Relaxed surfaces of Cd3Sb2O8 (C2/m)

Miller indices refer to the conventional cell with roughly a = 11.0 Å, b = 6.2 Å, c = 5.7 Å, beta = 107.0°. A slab's termination, or an adsorbate's site, needn't be the most stable one. Unless it was free, the lattice is the bulk crystal's, which may come from another functional.

A (100) slab (6 Cd, 16 O and 4 Sb atoms), relaxed in r2SCAN:
26
Lattice="5.6196 0 0 0 6.19 0 0 0 23.8584" pbc="T T F"
Cd 3.801 0 8.039
O 2.578 1.668 8.206
O 2.578 4.522 8.206
O 0.281 0 8.257
O 0.204 3.095 8.338
Sb 1.035 1.547 9.346
Sb 1.035 4.643 9.346
Cd 3.821 3.095 9.366
O 1.892 0 10.357
O 5.07 1.549 10.514
O 1.76 3.095 10.496
O 5.07 4.641 10.514
Cd 3.857 0 11.638
Cd 0.01 3.095 12.221
O 4.417 1.546 13.345
O 4.417 4.644 13.345
O 2.108 0 13.362
O 1.976 3.095 13.502
Cd 0.046 0 14.492
Sb 2.833 1.548 14.512
Sb 2.833 4.642 14.512
O 3.663 0 15.52
O 3.587 3.095 15.601
O 1.289 1.427 15.653
O 1.289 4.763 15.653
Cd 0.066 3.095 15.819

A (31-1) slab (12 Cd, 32 O and 8 Sb atoms), relaxed in r2SCAN:
52
Lattice="7.1211 0 0 -0.3617 8.3525 0 0 0 25.6772" pbc="T T F"
O 2.567 0.062 7.249
O 5.266 0.89 7.471
O 1.869 2.779 7.566
Sb 3.524 1.719 7.803
O 4.513 3.352 8.031
Cd 6.865 2.307 8.221
Cd 2.768 4.666 8.299
O 0.77 5.981 8.63
Cd 5.429 7.456 8.614
O 3.453 6.635 9.048
Sb 1.784 7.708 9.032
O 0.448 0.336 9.185
O 3.151 1.028 9.634
O 6.661 3.578 10.164
O 2.198 4.439 10.536
Sb 0.452 5.321 10.558
O 5.92 6.394 10.574
O 1.508 7.039 10.962
Cd 3.817 5.916 11.304
Cd 2.876 2.446 11.362
Cd -0.278 8.351 11.424
O 5.289 1.26 11.682
Sb 6.27 3.019 12.074
O 4.524 3.91 12.073
O 0.821 2.014 12.161
O 0.064 4.777 12.477
O 3.643 7.224 13.201
O 3.248 1.634 13.516
Sb 4.92 0.629 13.603
O 6.305 8.091 13.605
O 5.901 2.389 13.995
Cd 1.193 1.202 14.315
Cd 3.986 3.65 14.253
Cd -0.109 6.085 14.373
O 2.2 4.962 14.716
O 4.909 5.607 15.103
Sb 3.256 6.68 15.119
O 1.51 7.562 15.142
O 4.529 0.071 15.514
O 0.918 2.62 16.043
O 3.621 3.313 16.493
Sb 1.923 4.294 16.646
O 0.254 5.366 16.629
O 2.938 6.021 17.047
Cd 5.399 4.545 17.063
Cd 0.939 7.336 17.378
Cd 4.325 1.341 17.456
O 6.677 0.297 17.647
Sb 0.545 1.93 17.874
O 2.2 0.869 18.111
O 5.924 2.759 18.206
O 1.502 3.587 18.428

A (20-1) slab (18 Cd, 48 O and 12 Sb atoms), relaxed in r2SCAN:
78
Lattice="7.1211 0 0 -1.7404 11.1496 0 0 0 27.8283" pbc="T T F"
Cd 6.976 0.023 7.24
O 5.13 0.954 8.085
O 6.51 3.715 8.146
O 2.006 9.349 8.14
O 0.543 6.605 8.173
O 0.726 1.261 8.723
O 4.79 9.723 8.714
O 2.16 4.241 8.856
O 3.446 6.909 8.876
Cd 5.488 7.581 8.9
Cd 2.68 2.209 9.043
Sb 0.427 4.941 9.326
Sb 1.766 7.747 9.314
Sb 6.191 2.232 9.382
Sb 3.025 10.491 9.369
O 3.182 0.291 10.051
O 4.517 2.907 10.106
O 5.918 5.719 10.13
O 0.067 8.51 10.072
Cd 3.741 5.109 10.265
Cd -0.647 10.585 10.369
O 5.953 0.536 10.567
O 1.499 6.171 10.624
O 0.155 3.313 10.662
O 2.762 9.012 10.67
Cd 4.23 1.402 11.807
Cd -0.237 6.977 11.781
O 2.262 2.346 12.62
O 3.661 5.11 12.609
O 4.924 7.932 12.633
O -0.793 10.69 12.619
Cd -0.154 3.525 12.915
Cd 2.531 9.073 12.924
O 3.609 0.028 13.466
O 4.918 2.727 13.482
O -0.82 5.618 13.496
O 0.468 8.301 13.478
Sb 1.866 0.802 13.911
Sb 3.231 3.63 13.91
Sb 4.545 6.363 13.918
Sb -1.211 9.191 13.917
O 1.475 4.376 14.333
O 2.858 7.266 14.346
O 0.188 1.693 14.351
O 4.168 9.965 14.363
Cd 5.246 0.92 14.905
Cd 0.809 6.469 14.913
O 2.852 2.061 15.196
O 4.116 4.884 15.22
O 5.514 7.648 15.208
O -0.292 10.453 15.209
Cd 0.893 3.017 16.047
Cd 3.546 8.592 16.021
O 5.015 0.981 17.158
O 6.277 3.823 17.205
O 0.501 6.68 17.166
O 1.823 9.458 17.261
Cd -0.438 10.558 17.46
Cd 4.036 4.885 17.563
O 1.858 4.275 17.698
O 3.259 7.086 17.722
O 0.588 1.483 17.757
O 4.595 9.702 17.777
Sb 1.585 7.762 18.446
Sb 6.01 2.246 18.514
Sb 0.228 5.053 18.502
Sb 3.011 10.652 18.46
Cd 5.096 7.784 18.785
Cd 2.288 2.412 18.928
O 4.331 3.085 18.953
O 5.616 5.752 18.972
O 2.986 0.271 19.114
O -0.07 8.733 19.105
O 5.77 0.644 19.689
O 0.112 3.388 19.655
O 1.266 6.279 19.682
O 2.646 9.039 19.743
Cd 0.8 9.971 20.588
